Relaxed structures: P63/mmc Ti(0001) on Fm-3m Rh2P(111)

7 cells of Ti(0001) on 4 of Rh2P(111), with [1-540] along [10-1]; the film is strained by +0.3% and +0.3% in the plane and −0.1% along its normal. The learned potential PET-MAD placed the film on the substrate, for up to three pairs of terminations. DFT then relaxed up to 6 Å on each side of the interface, with the rest of the substrate held and the rest of the film rigid, and the same atoms of each slab alone.

The interface (P16Rh32Ti35), relaxed in r2SCAN+rVV10:
83
Lattice="7.7754 0 0 -3.8877 6.7336 0 0 0 35.84" pbc="T T F"
Rh 0.003 2.241 6.951
Rh 3.891 2.241 6.951
Rh -1.941 5.608 6.951
Rh 1.947 5.608 6.951
P -1.942 3.364 7.673
P 1.946 3.364 7.673
P -3.886 6.731 7.673
P 0.002 6.731 7.673
Rh 1.946 1.121 8.487
Rh 5.834 1.121 8.487
Rh 0.002 4.487 8.487
Rh 3.89 4.487 8.487
Rh 0.001 0 10.051
Rh 3.888 0 10.051
Rh -1.943 3.366 10.051
Rh 1.945 3.366 10.051
P 1.943 1.124 10.842
P 5.831 1.124 10.842
P -0.001 4.49 10.842
P 3.887 4.49 10.842
Rh 0 2.244 11.626
Rh 3.888 2.244 11.626
Rh -1.944 5.611 11.626
Rh 1.944 5.611 11.626
Rh 1.947 1.127 13.218
Rh 5.832 1.122 13.204
Rh 0.003 4.485 13.218
Rh 3.884 4.489 13.218
P 3.879 2.248 14.007
P 0.006 2.251 14.005
P -1.943 5.611 14.002
P 1.944 5.603 14.006
Rh -0.004 0.009 14.797
Rh 3.899 0 14.798
Rh 5.826 3.357 14.799
Rh 1.944 3.367 14.864
Rh 3.89 2.22 16.414
Rh -0.027 2.254 16.413
Rh -1.946 5.614 16.374
Rh 1.962 5.631 16.413
P 0.004 0.052 17.142
P 5.782 3.345 17.145
P 0.041 6.704 17.144
P 1.944 3.368 17.285
Rh 1.979 1.093 17.898
Rh -0.047 4.472 17.896
Rh 3.894 4.54 17.897
Rh 5.83 1.123 18.02
Ti 0.746 2.236 19.741
Ti 3.525 2.899 19.738
Ti 1.559 4.975 19.743
Ti 3.17 0.071 19.807
Ti -1.524 3.959 19.808
Ti 4.188 6.078 19.809
Ti 5.834 1.125 20.277
Ti 1.358 0.51 22.029
Ti 4.718 4.292 22.028
Ti -0.231 5.311 22.027
Ti 1.949 3.37 22.081
Ti 4.054 1.489 22.184
Ti -0.735 2.489 22.185
Ti 2.527 6.136 22.185
Ti 3.057 0.163 24.414
Ti 5.834 1.125 24.414
Ti 0.835 2.087 24.414
Ti 3.612 3.049 24.414
Ti -1.386 4.011 24.414
Ti 1.391 4.973 24.414
Ti 4.167 5.935 24.414
Ti 1.391 0.48 26.768
Ti 4.168 1.442 26.768
Ti -0.831 2.404 26.768
Ti 1.946 3.366 26.768
Ti 4.723 4.328 26.768
Ti -0.276 5.29 26.768
Ti 2.501 6.252 26.768
Ti 3.054 0.158 28.936
Ti 5.831 1.12 28.936
Ti 0.833 2.082 28.936
Ti 3.609 3.044 28.936
Ti -1.389 4.006 28.936
Ti 1.388 4.968 28.936
Ti 4.165 5.93 28.936

The strained slab of P63/mmc Ti(0001) alone (Ti35), relaxed in r2SCAN+rVV10:
35
Lattice="7.7754 0 0 -3.8877 6.7336 0 0 0 22.4" pbc="T T F"
Ti 3.057 0.152 6.698
Ti 5.834 1.113 6.698
Ti 0.835 2.076 6.698
Ti 3.612 3.037 6.699
Ti -1.385 3.998 6.698
Ti 1.392 4.961 6.698
Ti 4.167 5.923 6.697
Ti 1.392 0.472 8.845
Ti 4.169 1.434 8.846
Ti -0.83 2.397 8.846
Ti 1.947 3.358 8.847
Ti 4.724 4.321 8.845
Ti -0.274 5.282 8.846
Ti 2.504 6.244 8.846
Ti 3.059 0.15 11.201
Ti 5.835 1.112 11.201
Ti 0.837 2.074 11.201
Ti 3.614 3.036 11.201
Ti -1.385 3.998 11.201
Ti 1.392 4.96 11.201
Ti 4.169 5.922 11.201
Ti 1.392 0.468 13.555
Ti 4.169 1.429 13.555
Ti -0.829 2.392 13.555
Ti 1.948 3.353 13.555
Ti 4.725 4.315 13.555
Ti -0.274 5.277 13.555
Ti 2.503 6.239 13.555
Ti 3.056 0.145 15.723
Ti 5.833 1.107 15.723
Ti 0.834 2.069 15.723
Ti 3.611 3.031 15.723
Ti -1.387 3.993 15.723
Ti 1.39 4.955 15.723
Ti 4.167 5.917 15.723
